Relaxed point defects in TiNbZn2Sb4Zr8 (P42/mcm)

Each is one defect in a periodic cell, named by the atoms that it adds and removes. Nearby atoms may have rearranged, and its site needn't be the most stable one. Unless it was free, the lattice is the bulk crystal's, which may come from another functional.

One Zr vacancy (Nb4Sb16Ti4Zn8Zr31, net moment 0.8 μB), relaxed in r2SCAN+rVV10:
63
Lattice="0 0 10.8802 -0.0026 10.9621 0 -10.9595 -10.9595 0" pbc="T T T"
Zr -8.592 -6.389 0.001
Sb -7.288 -3.767 0.001
Zr -4.638 -2.382 0.001
Zr -3.162 0.86 0
Zr -6.328 2.37 0.001
Zr -0.865 3.067 0
Sb -3.727 3.722 0.001
Zr -2.4 6.328 0.001
Zn -10.952 -5.501 1.333
Zn -5.518 -0.023 1.341
Ti -0.004 0.047 1.379
Nb -5.462 5.494 1.354
Zr -0.824 7.85 2.63
Zr -10.096 -7.846 2.71
Sb -7.225 -7.22 2.723
Zr -8.575 -4.614 2.713
Zr -6.326 -2.381 2.713
Zr -3.096 -0.867 2.702
Zr -7.836 0.875 2.706
Sb -1.737 1.737 2.73
Zr -4.633 2.363 2.712
Zr -2.361 4.642 2.706
Sb -3.709 7.243 2.735
Sb -9.216 -1.701 2.778
Zn -10.951 -5.465 4.066
Nb -5.478 -5.467 4.075
Zn -5.478 -0.001 4.069
Ti -0.009 0.018 4.092
Sb -9.231 -9.231 5.449
Zr -8.597 -6.321 5.439
Sb -7.232 -3.723 5.44
Zr -10.111 -3.125 5.44
Zr -4.626 -2.364 5.439
Zr -7.841 -0.857 5.441
Zr -3.124 0.859 5.442
Zr -6.33 2.367 5.44
Zr -0.854 3.14 5.442
Sb -3.728 3.738 5.441
Zr -2.35 6.332 5.44
Sb -1.726 9.233 5.449
Zn -10.95 -5.465 6.814
Nb -5.478 -5.466 6.806
Zn -5.478 -0.001 6.811
Ti -0.01 0.022 6.82
Sb -9.21 -1.705 8.1
Sb -3.708 7.243 8.146
Zr -10.096 -7.843 8.172
Sb -7.224 -7.22 8.158
Zr -8.574 -4.616 8.169
Zr -6.322 -2.383 8.168
Zr -3.1 -0.867 8.181
Zr -7.832 0.874 8.175
Sb -1.74 1.741 8.154
Zr -4.635 2.364 8.169
Zr -2.361 4.645 8.176
Zr -0.822 7.846 8.251
Ti -10.958 -10.917 9.472
Zn -10.951 -5.502 9.549
Zn -5.518 -0.023 9.542
Nb -5.462 5.494 9.527
Zr -7.952 -0.953 10.879
Sb -9.226 1.693 10.871
Sb -1.681 9.248 10.873

One Ti vacancy (Nb4Sb16Ti3Zn8Zr32, net moment 0.1 μB), relaxed in r2SCAN+rVV10:
63
Lattice="0 0 10.8802 -0.0026 10.9621 0 -10.9595 -10.9595 0" pbc="T T T"
Sb -7.224 -3.735 0.002
Sb -3.738 3.738 0.002
Sb -9.299 -9.299 0.077
Sb -1.66 -1.66 0.077
Nb -5.48 -5.48 1.358
Zn -5.481 0.001 1.358
Zn -0.001 5.481 1.358
Sb -9.301 -1.658 2.638
Sb -1.661 1.661 2.638
Zr -10.088 -7.802 2.735
Sb -7.223 -7.223 2.717
Zr -8.598 -4.601 2.723
Sb -3.737 -3.737 2.717
Zr -6.358 -2.362 2.723
Zr -3.158 -0.871 2.735
Zr -7.804 0.874 2.735
Zr -4.604 2.364 2.723
Zr -2.364 4.604 2.723
Zr -0.874 7.804 2.735
Nb -5.48 -5.48 4.085
Zn -5.481 0.001 4.082
Ti 0 0 4.125
Zn -0.001 5.481 4.082
Sb -9.228 -9.228 5.431
Zr -8.588 -6.333 5.436
Sb -7.237 -3.723 5.435
Zr -10.104 -3.118 5.433
Zr -4.627 -2.371 5.436
Sb -1.732 -1.732 5.431
Zr -7.842 -0.855 5.433
Zr -3.12 0.858 5.433
Zr -6.335 2.374 5.436
Zr -0.858 3.12 5.433
Sb -3.726 3.726 5.435
Zr -2.374 6.335 5.436
Nb -5.48 -5.48 6.799
Zn -5.481 0.001 6.797
Ti 0 0 6.796
Zn -0.001 5.481 6.797
Zr -10.104 -7.841 8.164
Sb -7.235 -7.235 8.164
Zr -8.59 -4.622 8.162
Sb -3.724 -3.724 8.164
Zr -6.338 -2.369 8.162
Sb -9.232 -1.727 8.165
Zr -3.119 -0.855 8.164
Zr -7.844 0.858 8.164
Sb -1.73 1.73 8.165
Zr -4.624 2.372 8.162
Zr -2.372 4.624 8.162
Zr -0.858 7.844 8.164
Nb -5.48 -5.48 9.516
Zn -5.481 0.001 9.517
Ti 0 0 9.472
Zn -0.001 5.481 9.517
Zr -8.596 -6.355 10.876
Zr -10.089 -3.156 10.862
Zr -4.605 -2.363 10.876
Zr -7.803 -0.871 10.862
Zr -3.159 0.873 10.862
Zr -6.357 2.366 10.876
Zr -0.873 3.159 10.862
Zr -2.366 6.357 10.876

One Nb vacancy (Nb3Sb16Ti4Zn8Zr32, net moment 0.7 μB), relaxed in r2SCAN+rVV10:
63
Lattice="0 0 10.8802 -0.0026 10.9621 0 -10.9595 -10.9595 0" pbc="T T T"
Nb -5.48 -5.48 1.36
Zn -5.481 0.001 1.361
Ti 0 0 1.36
Zn -0.001 5.481 1.361
Zr -10.1 -7.843 2.724
Sb -7.23 -7.23 2.735
Zr -8.588 -4.616 2.724
Sb -3.73 -3.73 2.735
Zr -6.343 -2.371 2.724
Sb -9.24 -1.719 2.733
Zr -3.116 -0.86 2.724
Zr -7.846 0.863 2.724
Sb -1.722 1.722 2.733
Zr -4.619 2.374 2.724
Zr -2.374 4.619 2.724
Zr -0.863 7.846 2.724
Nb -5.48 -5.48 4.077
Zn -5.481 0.001 4.078
Ti 0 0 4.098
Zn -0.001 5.481 4.078
Sb -9.245 -9.245 5.448
Zr -8.621 -6.35 5.412
Zr -10.075 -3.13 5.435
Zr -4.61 -2.339 5.412
Sb -1.715 -1.715 5.448
Zr -7.83 -0.884 5.435
Zr -3.133 0.887 5.435
Zr -6.352 2.341 5.412
Zr -0.887 3.133 5.435
Zr -2.341 6.352 5.412
Sb -7.154 -3.806 5.541
Sb -3.808 3.808 5.541
Zn -5.481 0.001 6.8
Ti 0 0 6.788
Zn -0.001 5.481 6.8
Sb -7.155 -7.155 8.063
Sb -3.805 -3.805 8.063
Sb -9.251 -1.708 8.15
Sb -1.711 1.711 8.15
Zr -10.076 -7.829 8.165
Zr -8.623 -4.604 8.191
Zr -6.355 -2.336 8.191
Zr -3.131 -0.884 8.165
Zr -7.831 0.886 8.165
Zr -4.607 2.339 8.191
Zr -2.339 4.607 8.191
Zr -0.886 7.831 8.165
Nb -5.48 -5.48 9.524
Zn -5.481 0.001 9.525
Ti 0 0 9.515
Zn -0.001 5.481 9.525
Sb -9.235 -9.235 10.872
Zr -8.588 -6.339 10.878
Sb -7.23 -3.729 10.868
Zr -10.099 -3.114 10.879
Zr -4.621 -2.372 10.878
Sb -1.724 -1.724 10.872
Zr -7.846 -0.86 10.879
Zr -3.117 0.863 10.879
Zr -6.341 2.375 10.878
Zr -0.863 3.117 10.879
Sb -3.732 3.732 10.868
Zr -2.375 6.341 10.878

One Zn vacancy (Nb4Sb16Ti4Zn7Zr32, net moment 0.6 μB), relaxed in r2SCAN+rVV10:
63
Lattice="0 0 10.8802 -0.0026 10.9621 0 -10.9595 -10.9595 0" pbc="T T T"
Sb -7.231 -3.725 -0.001
Sb -3.732 3.728 -0.001
Nb -5.48 -5.48 1.36
Zn -5.481 0.001 1.36
Ti 0 0 1.36
Zn -0.001 5.481 1.359
Zr -10.1 -7.839 2.739
Zr -8.589 -4.623 2.736
Sb -3.73 -3.726 2.721
Zr -6.338 -2.367 2.723
Sb -9.239 -1.721 2.727
Zr -3.119 -0.857 2.724
Zr -7.843 0.859 2.724
Sb -1.723 1.723 2.727
Zr -4.625 2.369 2.723
Sb -7.232 3.729 2.721
Zr -2.373 4.626 2.736
Zr -0.862 7.842 2.739
Zn -0.001 5.481 4.03
Nb -5.48 -5.48 4.091
Zn -5.481 0.001 4.079
Ti 0 0 4.104
Sb -7.234 -3.72 5.448
Zr -4.622 -2.374 5.438
Sb -1.729 -1.723 5.447
Zr -7.85 -0.863 5.44
Zr -3.112 0.866 5.44
Sb -9.233 1.726 5.447
Zr -6.34 2.377 5.438
Sb -3.728 3.723 5.448
Zr -8.602 -6.315 5.455
Zr -10.126 -3.152 5.46
Zr -0.836 3.155 5.46
Zr -2.36 6.318 5.455
Nb -5.48 -5.48 6.8
Zn -5.481 0.001 6.8
Ti 0 0 6.799
Zr -10.124 -7.807 8.139
Zr -8.606 -4.644 8.145
Zr -2.357 4.647 8.145
Zr -0.838 7.81 8.139
Sb -3.726 -3.721 8.153
Zr -6.34 -2.375 8.163
Sb -9.232 -1.721 8.152
Zr -3.112 -0.863 8.161
Zr -7.85 0.865 8.161
Sb -1.73 1.724 8.152
Zr -4.622 2.378 8.163
Sb -7.236 3.723 8.153
Nb -5.48 -5.48 9.511
Zn -5.481 0.001 9.523
Ti 0 0 9.496
Zn -0.001 5.481 9.572
Sb -9.238 -9.237 10.872
Zr -8.59 -6.335 10.864
Zr -10.1 -3.117 10.86
Zr -4.624 -2.367 10.879
Sb -1.722 -1.723 10.872
Zr -7.843 -0.856 10.876
Zr -3.119 0.859 10.876
Zr -6.338 2.37 10.879
Zr -0.862 3.12 10.86
Zr -2.372 6.337 10.864

One Sb vacancy (Nb4Sb15Ti4Zn8Zr32, net moment 1.7 μB), relaxed in r2SCAN+rVV10:
63
Lattice="0 0 10.8802 -0.0026 10.9621 0 -10.9595 -10.9595 0" pbc="T T T"
Zr -4.618 -2.352 0.009
Zr -2.353 6.343 0.009
Ti -10.956 0.007 1.335
Nb -5.449 5.514 1.319
Zn -10.934 -5.464 1.355
Zn -5.465 0.026 1.355
Zr -10.074 -7.819 2.714
Zr -8.572 -4.605 2.714
Zr -6.327 -2.343 2.715
Sb -9.225 -1.7 2.714
Zr -3.097 -0.844 2.715
Zr -7.819 0.887 2.714
Sb -1.701 1.736 2.714
Zr -4.606 2.388 2.714
Sb -7.203 3.76 2.715
Zr -2.344 4.634 2.715
Sb -3.717 7.246 2.715
Zr -0.845 7.863 2.715
Zn -10.935 -5.464 4.074
Ti -10.957 0.006 4.094
Zn -5.465 0.026 4.074
Nb -5.449 5.514 4.109
Zr -8.579 -6.319 5.445
Sb -7.224 -3.709 5.436
Zr -10.093 -3.099 5.447
Zr -4.62 -2.354 5.421
Zr -7.836 -0.843 5.438
Zr -3.1 0.868 5.447
Sb -9.226 1.737 5.449
Zr -6.32 2.381 5.445
Zr -0.844 3.125 5.438
Sb -3.71 3.736 5.436
Zr -2.355 6.341 5.421
Sb -1.729 9.234 5.478
Zn -10.959 -5.464 6.802
Ti -10.95 0.013 6.819
Zn -5.465 0.001 6.802
Nb -5.308 5.655 6.838
Zr -10.055 -7.809 8.154
Zr -8.588 -4.6 8.154
Zr -6.277 -2.421 8.153
Sb -9.235 -1.719 8.155
Zr -3.154 -0.956 8.156
Zr -7.81 0.906 8.154
Sb -1.72 1.725 8.155
Zr -4.601 2.373 8.154
Sb -7.135 3.829 8.157
Zr -2.422 4.683 8.153
Zr -0.957 7.807 8.156
Ti -10.949 0.014 9.491
Zn -5.465 0 9.506
Zn -0.001 5.496 9.506
Nb -5.299 5.664 9.465
Sb -1.728 9.236 10.833
Zr -8.58 -6.319 10.866
Sb -7.222 -3.709 10.871
Zr -10.092 -3.1 10.862
Zr -7.835 -0.843 10.871
Zr -3.101 0.869 10.862
Sb -9.226 1.737 10.861
Zr -6.32 2.381 10.866
Zr -0.844 3.125 10.871
Sb -3.71 3.739 10.871
